Relaxed crystal structures

PtGeSi (F-43m), relaxed in r2SCAN:
{"group": "F-43m", "cell": {"a": 5.894}, "sites": [["Pt", "4a", 0, 0, 0], ["Ge", "4c", 0.25, 0.25, 0.25], ["Si", "4d", 0.75, 0.75, 0.75]]}

NiPt2Si6 (P-3m1), relaxed in r2SCAN:
{"group": "P-3m1", "cell": {"a": 4.006, "c": 9.759}, "sites": [["Ni", "1a", 0, 0, 0], ["Pt", "2d", "1/3", "2/3", 0.3295], ["Si", "2c", 0, 0, 0.236], ["Si", "2d", "1/3", "2/3", 0.07], ["Si", "2d", "1/3", "2/3", 0.5845]]}

PtSi2 (Pa-3), relaxed in r2SCAN:
{"group": "Pa-3", "cell": {"a": 5.881}, "sites": [["Pt", "4a", 0, 0, 0], ["Si", "8c", 0.3829, 0.3829, 0.3829]]}
